Relaxed structures from a DFT study of Si3Ge (P-4m2) with N on 2.08% of the Si sites (7.5×10²⁰ cm⁻³); ordered alloy, periodic array of neutral dopants, site beside 4 Si, at the undoped r2SCAN lattice

They can include metastable forms, forms that only their symmetry keeps from distorting, and reference structures, such as a clean host or a free molecule. Many lattices were held, and may come from another functional.

A doped cell (16 Ge, 1 N and 47 Si atoms), relaxed in r2SCAN on the undoped crystal's lattice:
64
Lattice="0 0 -10.9852 7.7711 7.7711 5.4926 7.7711 -7.7711 -5.4926" pbc="T T T"
Si 8.025 -5.828 -14.875
Si 5.91 -5.828 -13.727
Si 9.714 -4.139 -12.588
Si 5.814 -3.878 -12.404
Ge 7.812 -7.718 -11.074
Ge 7.812 -3.938 -11.074
Ge 7.767 -0.004 -10.985
Ge 11.66 -0.004 -10.985
Ge 0.053 0.041 -10.896
Ge 3.833 0.041 -10.896
Si 7.768 -5.828 -9.596
Si 3.893 -1.958 -9.566
Si 7.801 -1.981 -9.629
Si 11.627 -1.981 -9.629
Si 7.731 1.943 -9.584
Si 11.696 1.943 -9.584
Si 3.632 1.943 -9.382
Si 5.839 -5.828 -8.229
Si 5.865 -1.98 -8.239
Si 9.714 -1.953 -8.248
Si 1.943 -1.861 -8.243
N 1.943 1.943 -8.239
Si 5.746 1.943 -8.235
Si 9.714 1.943 -8.246
Si 1.943 0.254 -7.096
Si 9.714 -3.883 -6.882
Si 5.843 -0.008 -6.912
Si 9.714 -0.001 -6.905
Si 13.585 -0.008 -6.912
Si 5.843 3.893 -6.912
Si 9.714 3.887 -6.905
Si 5.866 -3.915 -6.849
Ge 3.845 0.053 -5.581
Ge 3.845 3.833 -5.581
Ge 3.889 -3.882 -5.493
Ge 7.774 0.003 -5.493
Ge 11.654 0.003 -5.493
Ge 7.774 3.883 -5.493
Ge 11.654 3.883 -5.493
Ge 7.824 -3.926 -5.404
Ge 11.604 -3.926 -5.404
Si 3.856 -1.905 -4.137
Si 7.763 -1.928 -4.074
Si 11.664 -1.928 -4.074
Si 3.888 1.943 -4.103
Si 7.77 1.943 -4.081
Si 11.658 1.943 -4.081
Si 7.763 5.814 -4.074
Si 9.714 -2.025 -2.75
Si 1.943 -1.932 -2.756
Si 5.791 -1.906 -2.746
Si 1.943 1.943 -2.746
Si 5.818 1.943 -2.737
Si 9.714 1.943 -2.739
Si 5.791 5.791 -2.746
Si 1.943 -0.003 -1.389
Si 5.79 0.03 -1.356
Si 9.714 -0.04 -1.401
Si 13.637 0.03 -1.356
Si 5.79 3.856 -1.356
Si 9.714 3.925 -1.401
Ge 7.767 3.889 0
Si 7.801 5.866 1.356
Si 5.865 5.865 2.746

A doped cell (16 Ge, 1 N and 47 Si atoms), relaxed in r2SCAN on the undoped crystal's lattice:
64
Lattice="0 0 -10.9852 7.7711 7.7711 5.4926 7.7711 -7.7711 -5.4926" pbc="T T T"
Ge 7.771 -7.62 -16.321
N 7.771 -5.828 -14.961
Si 6.142 -5.828 -13.911
Si 9.4 -5.828 -13.911
Si 5.889 -3.926 -12.471
Si 9.653 -3.926 -12.471
Ge 3.93 -3.915 -11.033
Ge 7.771 -3.873 -10.988
Ge 11.612 -3.915 -11.033
Ge 3.895 -0.002 -10.967
Ge 7.771 0.002 -10.978
Ge 11.647 -0.002 -10.967
Si 7.771 -5.828 -9.584
Si 3.916 -1.977 -9.587
Si 11.626 -1.977 -9.587
Si 7.771 -1.944 -9.57
Si 3.756 1.943 -9.576
Si 7.771 1.943 -9.574
Si 11.786 1.943 -9.576
Si 5.83 -5.828 -8.225
Si 9.712 -5.828 -8.225
Si 5.851 -1.968 -8.202
Si 9.691 -1.968 -8.202
Si 5.77 1.943 -8.246
Si 9.772 1.943 -8.246
Si 1.882 0.041 -6.978
Si 13.66 0.041 -6.978
Si 5.816 0.002 -6.898
Si 9.726 0.002 -6.898
Si 5.816 3.883 -6.898
Si 9.726 3.883 -6.898
Si 5.853 -3.924 -6.828
Si 9.689 -3.924 -6.828
Ge 3.841 0.029 -5.54
Ge 7.771 -0.017 -5.505
Ge 11.701 0.029 -5.54
Ge 7.771 3.902 -5.505
Ge 7.771 -4.036 -5.336
Si 7.771 -1.972 -4.075
Si 3.855 -1.909 -4.094
Si 11.687 -1.909 -4.094
Si 3.872 1.943 -4.097
Si 7.771 1.943 -4.09
Si 11.67 1.943 -4.097
Si 7.771 5.857 -4.075
Si 5.818 -1.927 -2.754
Si 9.724 -1.927 -2.754
Si 5.823 1.943 -2.753
Si 9.719 1.943 -2.753
Si 5.818 5.812 -2.754
Si 9.724 5.812 -2.754
Si 1.92 -1.918 -2.709
Si 13.622 -1.918 -2.709
Si 5.827 0.006 -1.397
Si 9.715 0.006 -1.397
Si 5.827 3.879 -1.397
Si 9.715 3.879 -1.397
Si 1.918 0.038 -1.336
Si 13.624 0.038 -1.336
Ge 3.895 3.888 0.018
Ge 7.771 3.883 0.007
Ge 11.647 3.888 0.018
Ge 7.771 7.759 -0.003
Si 7.771 5.829 1.415

A doped cell (16 Ge, 1 N and 47 Si atoms, net moment 1 μB), relaxed in r2SCAN on the undoped crystal's lattice:
64
Lattice="0 0 -10.9852 7.7711 7.7711 5.4926 7.7711 -7.7711 -5.4926" pbc="T T T"
Si 9.867 -4.227 -12.525
Si 5.836 -3.893 -12.404
Ge 7.862 -7.669 -11.102
Ge 7.862 -3.981 -11.102
Ge 3.9 -3.88 -10.99
Ge 7.77 -0.012 -10.978
Ge 11.635 -0.013 -10.991
Ge 3.804 0.083 -10.855
Si 7.771 -5.825 -9.584
Si 7.822 -2.006 -9.649
Si 11.653 -1.957 -9.587
Si 3.887 -1.938 -9.59
Si 7.748 1.946 -9.587
Si 3.707 1.947 -9.239
Si 5.857 -1.954 -8.285
Si 13.522 1.946 -8.264
Si 9.721 -1.963 -8.235
Si 1.963 -1.781 -8.242
Si 5.834 1.947 -8.198
Si 9.677 1.946 -8.234
N 2.451 1.946 -7.895
Si 2.096 0.349 -7.033
Si 5.798 -3.875 -6.92
Si 9.699 -3.896 -6.866
Si 5.888 -0.018 -6.889
Si 9.724 -0.005 -6.898
Si 13.607 0.015 -6.911
Si 5.889 3.911 -6.889
Si 9.725 3.898 -6.899
Ge 3.864 -3.864 -5.499
Ge 7.725 -3.865 -5.503
Ge 3.921 0.024 -5.506
Ge 7.807 -0.01 -5.459
Ge 11.671 0.002 -5.497
Ge 3.922 3.867 -5.506
Ge 7.809 3.902 -5.459
Ge 11.575 -3.96 -5.363
Si 7.598 -5.825 -4.178
Si 7.766 -1.952 -4.054
Si 3.882 -1.922 -4.094
Si 11.658 -1.94 -4.097
Si 3.926 1.946 -4.067
Si 7.777 1.946 -4.066
Si 11.648 1.947 -4.096
Si 7.766 5.844 -4.054
Si 13.591 1.947 -2.756
Si 9.734 -2.097 -2.749
Si 1.949 -1.915 -2.743
Si 5.804 -1.91 -2.708
Si 1.947 1.947 -2.744
Si 5.838 1.946 -2.697
Si 9.72 1.947 -2.733
Si 5.803 5.803 -2.708
Si 9.7 -0.074 -1.413
Si 1.929 0.018 -1.374
Si 13.569 -0.003 -1.427
Si 9.699 3.968 -1.413
Si 5.776 0.036 -1.318
Si 5.775 3.857 -1.319
Ge 15.497 -0.014 -0.011
Ge 7.77 3.904 0.007
Si 7.822 5.898 1.336
Si 11.591 1.947 1.375
Si 5.857 5.847 2.7
